Relaxed structures from a DFT study of these cases:
- bulk wurtzite AlN; stress-free
- bulk fcc Pt; stress-free
- a shorted capacitor of wurtzite AlN (0001) between Pt(111) electrodes; 12 cation planes thick, fcc Pt strained to fit the film, abrupt single-domain model

They can include metastable forms, forms that only their symmetry keeps from distorting, and reference structures, such as a clean host or a free molecule. Many lattices were held, and may come from another functional. Learned potentials proposed many of the starting structures, and made any amorphous part.

A periodic stack of film and electrode (36 Al, 36 N and 20 Pt atoms), relaxed in r2SCAN+rVV10 with its third lattice vector free:
92
Lattice="0 5.3705 0 -4.651 2.6853 0 -0.953 2.1276 42.0993" pbc="T T T"
Al -4.447 2.617 0.021
Al -1.346 2.615 0.02
N -2.893 5.304 1.808
N -1.344 2.614 1.906
N -4.448 7.989 1.906
Al -2.895 3.525 2.456
Al -4.434 6.191 2.457
Al -1.356 6.191 2.463
N -2.894 3.519 4.354
N -4.437 6.192 4.354
N -1.352 6.192 4.357
Al -1.344 2.616 4.935
Al -4.444 7.986 4.934
Al -2.895 5.3 4.955
N -1.345 2.615 6.835
N -2.895 5.3 6.846
N -4.445 7.985 6.834
Al -2.895 3.508 7.427
Al -4.447 6.195 7.427
Al -1.343 6.196 7.427
N -2.895 3.508 9.323
N -4.446 6.194 9.323
N -1.344 6.194 9.323
Al -1.345 2.614 9.911
Al -2.895 5.299 9.909
Al -4.445 7.984 9.911
N -1.345 2.612 11.806
N -2.895 5.297 11.805
N -4.446 7.983 11.807
Al -2.895 3.507 12.393
Al -4.446 6.192 12.394
Al -1.345 6.192 12.393
N -2.897 3.505 14.291
N -4.447 6.191 14.291
N -1.347 6.191 14.291
Al -1.347 2.61 14.879
Al -2.897 5.295 14.879
Al -4.448 7.981 14.879
N -1.347 2.61 16.777
N -2.897 5.295 16.776
N -4.447 7.981 16.776
Al -2.897 3.505 17.364
Al -4.447 6.191 17.363
Al -1.347 6.19 17.363
N -2.898 3.506 19.261
N -4.447 6.191 19.26
N -1.347 6.19 19.26
Al -1.347 2.61 19.845
Al -2.898 5.296 19.848
Al -4.448 7.98 19.849
N -1.346 2.611 21.74
N -2.897 5.296 21.747
N -4.448 7.982 21.747
Al -2.894 3.504 22.332
Al -4.45 6.19 22.333
Al -1.347 6.195 22.333
N -2.89 3.505 24.229
N -4.45 6.191 24.229
N -1.345 6.2 24.231
Al -1.344 2.615 24.835
Al -2.896 5.298 24.81
Al -4.445 7.984 24.809
N -2.894 5.296 26.695
N -4.447 7.986 26.694
N -1.342 2.617 26.763
Al -2.917 3.515 27.345
Al -4.417 6.209 27.35
Al -1.349 6.174 27.332
Pt -3.517 4.121 29.718
Pt -1.196 5.481 29.736
Pt -3.522 6.806 29.665
Pt -1.189 2.791 29.752
Pt -2.689 8.08 32.136
Pt -2.703 5.39 32.208
Pt -5.01 6.73 32.156
Pt -5.03 9.419 32.211
Pt -3.854 7.481 34.512
Pt -1.525 3.457 34.555
Pt -3.859 4.795 34.643
Pt -1.531 6.135 34.649
Pt -5.048 6.765 36.945
Pt -2.678 8.126 36.873
Pt -2.665 5.469 37.082
Pt -4.969 9.472 37.082
Pt -3.831 7.431 39.168
Pt -1.62 3.351 39.5
Pt -3.868 4.862 39.52
Pt -1.421 6.014 39.522
N -2.246 2.984 41.537
N -3.848 5.578 41.563
N -5.451 8.356 41.563
Al -3.849 7.428 41.955
